Computed properties of CdHg2In3Sb3Se3 (Cm)

This crystal was derived from CdInSbS (R3m; itself a constructed crystal) by replacing 66.7% of the Cd by Hg in an ordered pattern, then replacing S by Se.

Method
r2SCAN: meta-GGA DFT (our DFT code), gave the structure
HSE06: hybrid DFT (our DFT code), relaxed for itself
PBEsol: plane-wave DFT (our DFT code), relaxed for itself

Computing times, on virtual CPUs of a shared Intel Xeon server
Method | k-points | One run
r2SCAN (our DFT code) | 4×4×4 | 3.4 min on 2 CPUs
PBEsol (our DFT code) | 4×4×4 | 2.7 min on 1 CPU
r2SCAN+rVV10 (our DFT code) | 4×4×4 | 2.1 min on 2 CPUs
B3PW91 (VASP) | 2×2×2 | not given
HSE06 (our DFT code) | 2×2×2 | 2.8 min on 1 CPU
One run is the wall time to compute the 12-atom cell from scratch, at fixed geometry with those k-points, plus any analysis of its bands, orbitals and charges, which differs between methods. Semilocal runs correct the energies, forces and stresses of HSE06 (our DFT code) for a coarse k-mesh, and a single run's time leaves them out.

Spin-orbit coupling is left out of the properties listed below, though the crystal holds Hg and Sb. The HSE06 k-mesh is coarse, which can put its gap about 0.1 eV off.

Structure
data_CdHg2In3Sb3Se3
_symmetry_space_group_name_H-M 'Cm'
_symmetry_Int_Tables_number 8
_cell_length_a 7.849
_cell_length_b 13.604
_cell_length_c 7.756
_cell_angle_alpha 90
_cell_angle_beta 109.7
_cell_angle_gamma 90
loop_
_atom_site_label
_atom_site_fract_x
_atom_site_fract_y
_atom_site_fract_z
Se1 0.0398 0 0.1177
Se2 0.0393 0.3337 0.1171
Hg1 0.16 0.1662 0.977
Cd1 0.6708 0 0.0114
In1 0.1663 0 0.4786
In2 0.1549 0.3362 0.4778
Sb1 0.542 0 0.6249
Sb2 0.0332 0.1665 0.6022

Stability
At 0 K, r2SCAN finds no imaginary vibration at the zone centre.

Properties
Property | r2SCAN | HSE06 | PBEsol
Band gap (eV) | 0.00 | 0.21 | 0.00
Formation energy (eV/atom) | −0.339 | −0.348 | −0.201
Volume per atom (Å³) | 32.49 | 32.39 | 31.75
Bulk modulus (GPa) | n/a | n/a | 44
Shear modulus (GPa) | n/a | n/a | 17
Debye temperature from elasticity (K) | n/a | n/a | 174

It has no band gap in r2SCAN. The hybrid B3PW91 in the program VASP disagrees on the band gap, giving 0.46 eV.